Relaxed structures from a DFT study of Y on Cu's site in Cu (Fm-3m)

They can include metastable forms and reference structures, such as a clean host or a free molecule. Learned potentials proposed many of the starting structures, and made any amorphous part.

A periodic cell (Cu107Y), relaxed in PBEsol:
108
Lattice="0 0 10.6901 10.6901 0 0 0 10.6901 0" pbc="T T T"
Cu 1.779 0.003 1.778
Cu 0.023 1.802 1.795
Cu 3.536 1.802 1.795
Cu 1.779 3.577 1.79
Cu 5.326 3.592 1.795
Cu 8.923 3.592 1.795
Cu 0.008 5.348 1.79
Cu 3.55 5.348 1.79
Cu 7.125 5.348 1.778
Cu 1.779 7.119 1.79
Cu 5.326 7.105 1.795
Cu 8.923 7.105 1.795
Cu 0.023 8.895 1.795
Cu 3.536 8.895 1.795
Cu 5.239 0.003 1.882
Cu 9.01 0.003 1.882
Cu 7.124 1.889 1.882
Cu 7.124 8.808 1.882
Cu 7.125 0.003 3.545
Cu 0.041 0.003 3.603
Cu 3.518 0.003 3.603
Cu 1.779 1.797 3.57
Cu 5.326 1.802 3.585
Cu 8.923 1.802 3.585
Cu 0.006 3.575 3.568
Cu 3.552 3.575 3.568
Cu 7.125 3.61 3.603
Cu 1.779 5.348 3.569
Cu 5.331 5.348 3.57
Cu 8.919 5.348 3.57
Cu 0.006 7.121 3.568
Cu 3.552 7.121 3.568
Cu 7.125 7.087 3.603
Cu 1.779 8.899 3.57
Cu 5.326 8.895 3.585
Cu 8.923 8.895 3.585
Cu 1.779 0.003 5.341
Cu 5.343 0.003 5.341
Cu 8.906 0.003 5.341
Cu 0.008 1.797 5.341
Cu 3.55 1.797 5.341
Cu 7.125 1.785 5.341
Cu 1.779 3.576 5.341
Cu 5.331 3.577 5.341
Cu 8.918 3.577 5.341
Cu 0.007 5.348 5.341
Cu 3.552 5.348 5.341
Cu 7.125 5.348 5.341
Cu 1.779 7.121 5.341
Cu 5.331 7.119 5.341
Cu 8.919 7.119 5.341
Cu 0.008 8.899 5.341
Cu 3.55 8.899 5.341
Cu 7.125 8.912 5.341
Cu 0.041 0.003 7.079
Cu 3.518 0.003 7.08
Cu 7.125 0.003 7.137
Cu 1.779 1.797 7.112
Cu 5.326 1.802 7.098
Cu 8.923 1.802 7.098
Cu 0.006 3.575 7.114
Cu 3.552 3.575 7.114
Cu 7.125 3.61 7.079
Cu 1.779 5.348 7.114
Cu 5.331 5.348 7.112
Cu 8.919 5.348 7.112
Cu 0.006 7.121 7.114
Cu 3.552 7.121 7.114
Cu 7.125 7.087 7.079
Cu 1.779 8.899 7.112
Cu 5.326 8.895 7.098
Cu 8.923 8.895 7.098
Cu 5.239 0.003 8.801
Cu 9.01 0.003 8.801
Cu 7.124 1.889 8.801
Cu 7.124 8.808 8.801
Cu 1.779 0.003 8.905
Cu 0.023 1.802 8.888
Cu 3.536 1.802 8.888
Cu 1.779 3.577 8.892
Cu 5.326 3.592 8.888
Cu 8.923 3.592 8.888
Cu 0.008 5.348 8.892
Cu 3.55 5.348 8.892
Cu 7.125 5.348 8.905
Cu 1.779 7.119 8.892
Cu 5.326 7.105 8.888
Cu 8.923 7.105 8.888
Cu 0.023 8.895 8.888
Cu 3.536 8.895 8.888
Cu 3.576 0.003 10.686
Y 7.125 0.003 10.686
Cu 10.674 0.003 10.686
Cu 1.779 1.785 10.686
Cu 5.239 1.889 10.686
Cu 9.01 1.889 10.686
Cu 0.041 3.61 10.686
Cu 3.518 3.61 10.686
Cu 7.125 3.552 10.686
Cu 1.779 5.348 10.686
Cu 5.343 5.348 10.686
Cu 8.906 5.348 10.686
Cu 0.041 7.087 10.686
Cu 3.518 7.087 10.686
Cu 7.125 7.144 10.686
Cu 5.239 8.808 10.686
Cu 9.01 8.808 10.686
Cu 1.779 8.912 10.686
